Relaxed surfaces of LiPd3IrZn2Cd (Cmme)

Miller indices refer to the conventional cell with roughly a = 6.1 Å, b = 8.6 Å, c = 8.6 Å. A slab's termination, or an adsorbate's site, needn't be the most stable one. Unless it was free, the lattice is the bulk crystal's, which may come from another functional.

A (001) slab (4 Cd, 4 Ir, 4 Li, 12 Pd and 8 Zn atoms), relaxed in r2SCAN with the first 16 atoms held:
32
Lattice="5.2931 0 0 -1.7095 5.0094 0 0 0 29.4383" pbc="T T F"
Pd 0 0 11.513
Li 2.647 0 11.513
Li -0.855 2.505 11.513
Pd 1.792 2.505 11.513
Pd 3.542 1.252 13.543
Zn 0.896 1.252 13.602
Ir 0.041 3.757 13.573
Zn 2.688 3.757 13.602
Pd 0 0 15.836
Cd 2.647 0 15.836
Cd -0.855 2.505 15.836
Pd 1.792 2.505 15.836
Zn 0.896 1.252 18.071
Ir 3.542 1.252 18.1
Pd 0.041 3.757 18.13
Zn 2.688 3.757 18.071
Cd -0.852 2.509 6.934
Cd 0.934 5.005 6.934
Pd 0 0 7.453
Pd 1.792 2.505 7.453
Ir 3.542 1.252 9.365
Pd 0.041 3.757 9.413
Zn 0.896 1.252 9.501
Zn 2.688 3.757 9.501
Li 2.669 0.031 20.166
Pd 1.783 2.511 20.153
Li 4.416 2.474 20.166
Pd -1.701 5.003 20.153
Ir 0.041 3.757 22.092
Pd 3.542 1.252 22.209
Zn 0.896 1.252 22.258
Zn 2.688 3.757 22.258

A (111) slab (6 Cd, 6 Ir, 6 Li, 18 Pd and 12 Zn atoms), relaxed in r2SCAN with the first 16 atoms held:
48
Lattice="5.2931 0 0 1.7095 9.9926 0 0 0 25.3334" pbc="T T F"
Pd 1.751 2.384 11.524
Pd 0 0 11.591
Li 2.647 0 11.591
Zn 4.397 2.435 11.554
Cd 0.855 4.996 11.591
Pd 3.501 4.996 11.591
Zn 2.605 7.557 11.627
Pd 5.252 7.609 11.657
Zn 0.896 1.18 13.721
Ir 3.542 1.154 13.707
Cd 2.647 3.741 13.758
Pd 5.293 3.741 13.758
Ir 1.751 6.327 13.809
Zn 4.397 6.302 13.794
Pd 3.501 8.737 13.758
Li 6.148 8.737 13.758
Cd 2.718 7.485 6.936
Li 4.319 2.43 7.074
Zn 6.045 4.941 7.331
Pd 5.369 7.605 7.316
Zn 2.622 0.027 7.385
Pd 3.382 4.847 7.35
Pd 0.006 -0.001 7.461
Pd 1.634 2.447 7.478
Pd 3.518 1.269 9.406
Ir 5.206 3.627 9.373
Cd 4.409 6.25 9.41
Pd 1.768 6.33 9.372
Li 0.844 1.205 9.503
Zn 2.573 3.701 9.469
Ir 3.44 8.78 9.457
Zn 6.08 8.81 9.519
Zn 4.409 9.952 15.815
Zn 0.96 5.075 15.859
Li 2.649 7.5 15.869
Pd 5.292 7.499 15.936
Pd 1.751 9.91 15.876
Pd 1.745 2.43 16.004
Cd 4.392 2.463 15.963
Pd 3.609 5.129 16.016
Ir 3.477 8.791 17.828
Ir 5.51 3.907 17.93
Pd 1.82 6.275 17.94
Pd 3.416 1.087 18.065
Zn 2.848 3.777 18.136
Zn 6.164 8.688 18.061
Li 4.449 6.352 18.37
Cd 0.773 1.284 18.512

A (010) slab (6 Cd, 6 Ir, 6 Li, 18 Pd and 12 Zn atoms), relaxed in r2SCAN with the first 16 atoms held:
48
Lattice="6.1592 0 0 0 8.6463 0 0 0 25.1424" pbc="T T F"
Pd 0 0 11.495
Pd 3.08 0 11.495
Zn 1.54 2.089 11.495
Zn 4.619 2.089 11.495
Pd 0 4.323 11.495
Pd 3.08 4.323 11.495
Zn 1.54 6.557 11.495
Zn 4.619 6.557 11.495
Li 1.54 0 13.647
Li 4.619 0 13.647
Pd 0 2.03 13.647
Ir 3.08 2.06 13.647
Cd 1.54 4.323 13.647
Cd 4.619 4.323 13.647
Ir 0 6.587 13.647
Pd 3.08 6.617 13.647
Pd 3.08 4.292 7.052
Pd 0 4.355 7.052
Zn 1.522 2.129 7.277
Zn 4.637 2.129 7.277
Zn 1.558 6.518 7.277
Zn 4.602 6.518 7.277
Pd 0 0.008 7.379
Pd 3.08 8.639 7.379
Cd 1.54 4.323 9.27
Cd 4.619 4.323 9.27
Li 1.54 0 9.43
Li 4.619 0 9.43
Pd 3.08 2.045 9.379
Ir 0 2.063 9.38
Pd 0 6.601 9.379
Ir 3.08 6.583 9.38
Zn 1.571 2.107 15.715
Zn 4.588 2.107 15.715
Zn 1.509 6.54 15.715
Zn 4.651 6.54 15.715
Pd 0 0.007 15.838
Pd 3.08 8.639 15.838
Pd 0 4.336 15.913
Pd 3.08 4.31 15.913
Ir 0 2.16 17.663
Ir 3.08 6.486 17.663
Pd 3.08 2.114 17.778
Pd 0 6.532 17.778
Li 1.54 0 18.099
Li 4.619 0 18.099
Cd 1.54 4.323 18.371
Cd 4.619 4.323 18.371

A (110) slab (6 Cd, 6 Ir, 6 Li, 18 Pd and 12 Zn atoms), relaxed in r2SCAN with the first 20 atoms held:
48
Lattice="5.2931 0 0 0 8.6463 0 0 0 29.4082" pbc="T T F"
Zn 0.896 2.089 12.199
Ir 3.542 2.06 12.199
Zn 0.896 6.557 12.199
Pd 3.542 6.617 12.199
Pd 1.792 0 13.452
Li 4.438 0 13.452
Pd 1.792 4.323 13.452
Cd 4.438 4.323 13.452
Pd 0.041 2.03 14.704
Zn 2.688 2.089 14.704
Ir 0.041 6.587 14.704
Zn 2.688 6.557 14.704
Li 0.937 0 15.956
Pd 3.584 0 15.956
Cd 0.937 4.323 15.956
Pd 3.584 4.323 15.956
Ir 1.833 2.06 17.209
Zn 4.479 2.089 17.209
Pd 1.833 6.617 17.209
Zn 4.479 6.557 17.209
Zn 2.613 6.542 7.399
Pd 5.259 6.532 7.484
Cd 0.987 4.101 8.132
Li 0.78 0.19 8.266
Pd 3.627 4.363 8.422
Pd 3.388 8.621 8.658
Pd 1.767 2.062 9.745
Zn 4.39 2.134 9.7
Ir 1.647 6.562 9.724
Zn 4.324 6.538 9.791
Pd 5.274 0.034 10.92
Pd 0.06 4.309 10.853
Cd 2.69 4.333 10.921
Li 2.58 8.623 11.01
Li 2.761 0.037 18.406
Cd 2.678 4.308 18.519
Pd 0.087 8.601 18.483
Pd 0.018 4.367 18.555
Zn 1.043 2.107 19.581
Ir 3.586 6.599 19.626
Pd 3.718 2.041 19.672
Zn 0.953 6.514 19.81
Pd 1.967 0.025 20.775
Pd 1.735 4.278 21.021
Li 4.591 8.422 21.22
Cd 4.37 4.624 21.326
Ir 0.155 2.168 21.852
Zn 2.812 2.108 22.062
